Relaxed structures: Ag2CdSiS4

In Ag2CdSiS4, one Si atom in 4 was replaced by Ga, Ge or Sb. All runs used one cell of 32 atoms, in which the atoms and the lattice relaxed.

Ga substituting for Si in Ag2CdSiS4 (Pmn21), 1 in 4, relaxed in r2SCAN:
32
Lattice="0 7.085 6.6237 0 -7.0733 6.6115 7.6489 -0.0058 -6.6176" pbc="T T T"
Ag 5.628 1.227 -3.278
S 5.574 -1.232 -2.509
Ag 1.85 -1.236 0.03
Ag 5.819 -1.219 0.029
Cd 3.804 2.555 0.155
S 5.806 -5.929 0.832
S 1.843 1.15 0.838
S 5.919 1.234 0.773
S 3.835 -2.254 1.297
S 3.814 4.825 1.303
Ag 2.021 1.233 3.339
Ag 5.61 1.247 3.311
Cd 0 -2.614 3.403
Si 3.822 -2.266 3.432
Si 3.827 4.813 3.438
S 2.075 -1.226 4.109
S 5.544 -1.198 4.115
S 2.104 5.881 4.121
S 3.827 -4.257 4.198
S 3.822 2.822 4.205
S 0 2.265 4.565
Ag 1.83 -1.214 6.646
Ag 5.799 -1.23 6.647
Ga 0 -4.818 6.716
Si 0 2.291 6.702
Cd 3.845 2.56 6.772
S 1.73 1.24 7.39
S 0 4.296 7.443
S 0 -2.685 7.507
Ag 2.039 1.252 9.929
Cd 0 -2.531 10.021
S 0 2.208 11.068

Ga substituting for Si in Ag2CdSiS4 (Pmn21), 1 in 4, relaxed in PBEsol:
32
Lattice="0 6.9515 6.5554 0 -6.9367 6.5397 7.6214 -0.0074 -6.5475" pbc="T T T"
Ag 5.628 1.22 -3.24
S 5.558 -1.189 -2.465
Ag 1.878 -1.229 0.027
Ag 5.771 -1.204 0.019
Cd 3.788 2.482 0.153
S 5.79 -5.832 0.844
S 5.891 1.193 0.785
S 1.831 1.112 0.851
S 3.829 -2.2 1.254
S 3.792 4.744 1.261
Ag 1.993 1.227 3.308
Ag 5.617 1.229 3.268
Cd 0 -2.533 3.358
Si 3.808 -2.232 3.398
Si 3.813 4.712 3.406
S 2.063 -1.182 4.082
S 5.532 -1.159 4.093
S 2.089 5.785 4.101
S 3.806 -4.236 4.151
S 3.816 2.708 4.158
S 0 2.205 4.488
Ga 0 -4.707 6.645
Ag 1.85 -1.197 6.567
Ag 5.743 -1.221 6.575
Si 0 2.259 6.634
Cd 3.834 2.49 6.701
S 1.731 1.2 7.333
S 0 -2.574 7.423
S 0 4.277 7.357
Ag 2.005 1.236 9.816
Cd 0 -2.46 9.916
S 0 2.164 10.927

Ga substituting for Si in Ag2CdSiS4 (Pmn21), 1 in 4, relaxed in r2SCAN+rVV10:
32
Lattice="0 7.059 6.5974 0 -7.0461 6.5838 7.5799 -0.0065 -6.5906" pbc="T T T"
Ag 5.557 1.232 -3.267
S 5.535 -1.21 -2.499
Ag 1.815 -1.242 0.019
Ag 5.778 -1.221 0.019
Cd 3.767 2.554 0.163
S 5.747 -5.926 0.831
S 1.833 1.127 0.838
S 5.855 1.211 0.77
S 3.801 -2.234 1.288
S 3.779 4.819 1.294
Ag 2.022 1.238 3.323
Ag 5.538 1.248 3.286
Cd 0 -2.613 3.399
Si 3.787 -2.242 3.419
Si 3.793 4.81 3.426
S 2.045 -1.203 4.092
S 5.505 -1.173 4.098
S 2.075 5.88 4.105
S 3.793 -4.226 4.193
S 3.787 2.827 4.2
S 0 2.248 4.541
Ag 1.802 -1.214 6.61
Ag 5.765 -1.236 6.61
Ga 0 -4.815 6.688
Si 0 2.269 6.675
Cd 3.813 2.561 6.753
S 1.725 1.218 7.36
S 0 4.267 7.424
S 0 -2.692 7.483
Ag 2.042 1.255 9.877
Cd 0 -2.524 9.987
S 0 2.184 11.019

Ga substituting for Si in Ag2CdSiS4 (Pmn21), 1 in 4, relaxed in HSE06:
32
Lattice="0 7.1057 6.6369 0 -7.0957 6.6264 7.6982 -0.005 -6.6316" pbc="T T T"
Ag 5.693 1.224 -3.28
S 5.599 -1.262 -2.52
Ag 1.893 -1.226 0.043
Ag 5.843 -1.214 0.038
Cd 3.832 2.55 0.146
S 5.848 -5.923 0.83
S 1.85 1.177 0.836
S 5.968 1.263 0.766
S 3.866 -2.282 1.304
S 3.832 4.819 1.309
Ag 5.684 1.236 3.325
Cd 0 -2.613 3.399
Si 3.845 -2.294 3.438
Ag 2.005 1.229 3.351
Si 3.854 4.806 3.443
S 2.099 -1.256 4.112
S 5.568 -1.231 4.123
S 2.13 5.87 4.129
S 3.845 -4.288 4.197
S 3.853 2.813 4.203
S 0 2.294 4.579
Ga 0 -4.81 6.739
Ag 1.855 -1.209 6.669
Ag 5.805 -1.221 6.675
Si 0 2.322 6.715
Cd 3.866 2.555 6.778
S 1.73 1.268 7.398
S 0 -2.675 7.527
S 0 4.325 7.452
Cd 0 -2.528 10.042
Ag 2.014 1.241 9.957
S 0 2.237 11.097

Ge substituting for Si in Ag2CdSiS4 (Pmn21), 1 in 4, relaxed in r2SCAN:
32
Lattice="0 7.0629 6.6251 0 -7.0522 6.6138 7.6822 -0.0053 -6.6194" pbc="T T T"
Ag 5.678 1.219 -3.283
S 5.58 -1.226 -2.517
Ag 1.871 -1.241 0.005
Ag 5.818 -1.205 -0.005
Cd 3.856 2.56 0.135
S 5.88 -5.881 0.819
S 1.802 1.177 0.825
S 5.952 1.223 0.793
S 3.851 -2.258 1.296
S 3.831 4.799 1.302
Ag 2.004 1.224 3.336
Ag 5.654 1.218 3.302
Cd 0 -2.553 3.411
Si 3.84 -2.284 3.426
Si 3.842 4.774 3.432
S 2.102 -1.221 4.103
S 5.566 -1.21 4.112
S 2.116 5.848 4.117
S 3.841 -4.269 4.195
S 3.841 2.789 4.201
S 0 2.258 4.595
Ag 1.864 -1.2 6.614
Ag 5.812 -1.235 6.624
Ge 0 -4.761 6.726
Si 0 2.295 6.727
Cd 3.826 2.566 6.754
S 1.73 1.228 7.412
S 0 -2.689 7.52
S 0 4.288 7.478
Ag 2.028 1.224 9.921
Cd 0 -2.534 10.076
S 0 2.239 11.131

Ge substituting for Si in Ag2CdSiS4 (Pmn21), 1 in 4, relaxed in PBEsol:
32
Lattice="0 6.9263 6.5538 0 -6.9181 6.5451 7.6512 -0.0041 -6.5495" pbc="T T T"
Ag 5.672 1.21 -3.253
S 5.566 -1.182 -2.47
Ag 1.881 -1.235 0.003
Ag 5.783 -1.195 -0.008
Cd 3.838 2.495 0.13
S 5.847 -5.791 0.831
S 1.805 1.131 0.835
S 5.918 1.18 0.802
S 3.839 -2.194 1.256
S 3.812 4.728 1.261
Ag 1.979 1.214 3.297
Ag 5.651 1.209 3.262
Cd 0 -2.487 3.373
Si 3.825 -2.243 3.394
Si 3.826 4.679 3.398
S 3.825 -4.241 4.145
S 2.085 -1.178 4.079
S 5.553 -1.167 4.088
S 3.826 2.681 4.149
S 2.098 5.755 4.093
S 0 2.193 4.519
Ag 1.869 -1.191 6.542
Ag 5.77 -1.231 6.553
Ge 0 -4.667 6.659
Si 0 2.252 6.659
Cd 3.813 2.499 6.679
S 0 -2.581 7.44
S 1.733 1.184 7.351
S 0 4.258 7.392
Ag 2 1.213 9.811
Cd 0 -2.472 9.97
S 0 2.175 10.984

Ge substituting for Si in Ag2CdSiS4 (Pmn21), 1 in 4, relaxed in r2SCAN+rVV10:
32
Lattice="0 7.0256 6.6024 0 -7.0142 6.5903 7.6216 -0.0057 -6.5963" pbc="T T T"
Ag 5.621 1.226 -3.282
S 5.545 -1.201 -2.507
Ag 1.842 -1.248 -0.007
Ag 5.782 -1.213 -0.017
Cd 3.825 2.549 0.143
S 5.826 -5.868 0.817
S 1.795 1.151 0.823
S 5.897 1.196 0.791
S 3.82 -2.236 1.29
S 3.802 4.784 1.296
Ag 2 1.232 3.315
Ag 5.593 1.227 3.28
Cd 0 -2.543 3.407
Si 3.81 -2.259 3.416
Si 3.812 4.761 3.422
S 2.077 -1.195 4.089
S 5.531 -1.183 4.098
S 2.091 5.836 4.104
S 3.811 -4.237 4.192
S 3.81 2.783 4.198
S 0 2.236 4.577
Ag 1.84 -1.207 6.58
Ag 5.78 -1.242 6.59
Ge 0 -4.747 6.703
Si 0 2.27 6.706
Cd 3.796 2.555 6.739
S 1.725 1.202 7.388
S 0 -2.683 7.504
S 0 4.257 7.463
Ag 2.029 1.232 9.876
Cd 0 -2.523 10.048
S 0 2.216 11.091

Ge substituting for Si in Ag2CdSiS4 (Pmn21), 1 in 4, relaxed in HSE06:
32
Lattice="0 7.099 6.6294 0 -7.0887 6.6186 7.7298 -0.0051 -6.624" pbc="T T T"
Ag 5.731 1.208 -3.27
S 5.606 -1.26 -2.524
Ag 1.898 -1.23 0.02
Ag 5.841 -1.195 0.01
Cd 3.882 2.573 0.126
S 5.925 -5.882 0.813
S 1.805 1.211 0.818
S 5.997 1.256 0.787
S 3.875 -2.286 1.296
S 3.855 4.807 1.302
Ag 5.713 1.206 3.32
Cd 0 -2.562 3.404
Si 3.863 -2.313 3.427
Ag 1.999 1.213 3.354
Si 3.866 4.781 3.432
S 2.124 -1.254 4.1
S 5.592 -1.244 4.109
S 2.138 5.849 4.114
S 3.863 -4.3 4.188
S 3.867 2.794 4.194
S 0 -4.826 4.512
S 0 2.287 4.598
Ag 1.889 -1.189 6.634
Ag 5.831 -1.224 6.644
Ge 0 -4.771 6.73
Si 0 2.323 6.73
Cd 3.848 2.578 6.75
S 1.733 1.261 7.411
S 0 -2.7 7.519
S 0 4.317 7.474
Ag 2.017 1.211 9.944
Cd 0 -2.545 10.076

Sb substituting for Si in Ag2CdSiS4 (Pmn21), 1 in 4, spin-polarized, relaxed in r2SCAN:
32
Lattice="0 7.1112 6.7736 0 -6.9901 6.6453 7.7356 -0.0606 -6.7095" pbc="T T T"
Ag 5.718 1.152 -3.244
S 5.685 -1.34 -2.586
Ag 5.869 -1.211 -0.088
Ag 2.005 -1.222 0.045
Cd 3.901 2.575 0.179
S 6 1.238 0.745
S 5.847 -5.894 0.869
S 1.888 1.157 0.933
S 3.93 -2.266 1.351
S 3.806 4.785 1.415
Ag 5.574 1.216 3.228
Cd 0 -2.653 3.276
Si 3.847 -2.285 3.484
Ag 2.018 1.213 3.466
Si 3.889 4.766 3.548
S 2.051 -1.28 4.123
S 5.502 -1.147 4.235
S 3.865 -4.267 4.259
S 3.87 2.783 4.323
S 2.234 5.903 4.299
S 0 2.334 4.651
Ag 1.866 -1.15 6.621
Sb 0 -4.522 6.699
Ag 5.731 -1.162 6.754
Si 0 2.368 6.785
Cd 3.835 2.635 6.889
S 1.736 1.298 7.454
S 0 4.384 7.491
S 0 -2.292 7.874
Ag 2.161 1.276 9.937
Cd 0 -2.287 10.401
S 0 2.122 10.977

Sb substituting for Si in Ag2CdSiS4 (Pmn21), 1 in 4, spin-polarized, relaxed in PBEsol:
32
Lattice="0 6.9733 6.6451 0 -6.9136 6.5812 7.7168 -0.0299 -6.6131" pbc="T T T"
Ag 5.706 1.178 -3.208
S 5.649 -1.256 -2.515
Ag 5.815 -1.187 -0.059
Ag 1.999 -1.263 0.033
Cd 3.889 2.503 0.151
S 5.98 1.208 0.757
S 5.77 -5.881 0.906
S 1.947 1.063 0.938
S 3.927 -2.229 1.298
S 3.79 4.715 1.33
Ag 5.627 1.197 3.208
Cd 0 -2.53 3.271
Si 3.847 -2.259 3.438
Ag 2.01 1.208 3.406
Si 3.87 4.684 3.47
S 2.068 -1.226 4.098
S 3.844 -4.257 4.195
S 5.528 -1.136 4.174
S 3.873 2.687 4.227
S 2.189 5.808 4.206
S 0 2.251 4.542
Ag 1.901 -1.157 6.554
Ag 5.718 -1.233 6.646
Sb 0 -4.551 6.679
Si 0 2.307 6.688
Cd 3.828 2.533 6.764
S 1.737 1.238 7.37
S 0 4.336 7.378
S 0 -2.254 7.69
Ag 2.09 1.226 9.821
Cd 0 -2.324 10.2
S 0 2.126 10.83

Sb substituting for Si in Ag2CdSiS4 (Pmn21), 1 in 4, spin-polarized, relaxed in r2SCAN+rVV10:
32
Lattice="0 7.0595 6.7817 0 -6.9033 6.6156 7.6698 -0.0781 -6.6987" pbc="T T T"
Ag 5.683 1.131 -3.249
S 5.669 -1.345 -2.594
Ag 5.861 -1.24 -0.121
Ag 1.979 -1.195 0.044
Cd 3.866 2.567 0.195
S 5.937 1.195 0.735
S 5.814 -5.818 0.853
S 1.855 1.163 0.936
S 3.903 -2.215 1.348
S 3.766 4.766 1.431
Ag 5.49 1.242 3.185
Cd 0 -2.688 3.254
Ag 1.987 1.209 3.45
Si 3.81 -2.247 3.477
Si 3.86 4.734 3.56
S 2.001 -1.267 4.105
S 5.437 -1.09 4.243
S 3.846 -4.223 4.254
S 3.824 2.758 4.337
S 2.233 5.892 4.326
S 0 2.328 4.647
Ag 1.808 -1.162 6.578
Sb 0 -4.417 6.654
Ag 5.69 -1.117 6.743
Si 0 2.346 6.775
Cd 3.803 2.645 6.894
S 1.733 1.273 7.433
S 0 4.355 7.491
S 0 -2.258 7.924
Ag 2.18 1.32 9.884
Cd 0 -2.189 10.446
S 0 2.044 10.963

Sb substituting for Si in Ag2CdSiS4 (Pmn21), 1 in 4, spin-polarized, relaxed in HSE06:
32
Lattice="0 7.1587 6.7487 0 -7.0659 6.6515 7.7883 -0.0464 -6.7001" pbc="T T T"
Ag 5.771 1.166 -3.232
S 5.694 -1.35 -2.579
Ag 2.018 -1.245 0.048
Ag 5.878 -1.178 -0.048
Cd 3.936 2.589 0.159
S 6.052 1.284 0.751
S 5.871 -5.946 0.863
S 1.917 1.167 0.912
S 3.951 -2.312 1.343
S 3.837 4.8 1.391
Cd 0 -2.628 3.294
Ag 5.656 1.193 3.27
Si 3.876 -2.324 3.477
Ag 2.017 1.212 3.469
Si 3.912 4.789 3.525
S 2.095 -1.304 4.122
S 3.886 -4.308 4.246
S 5.554 -1.207 4.208
S 3.902 2.804 4.294
S 2.235 5.906 4.257
S 0 2.358 4.642
Sb 0 -4.616 6.722
Ag 5.771 -1.199 6.748
Ag 1.91 -1.131 6.652
Si 0 2.393 6.778
Cd 3.852 2.635 6.859
S 1.736 1.33 7.451
S 0 4.407 7.483
S 0 -2.349 7.803
Ag 2.132 1.239 9.97
Cd 0 -2.364 10.332
S 0 2.201 10.984
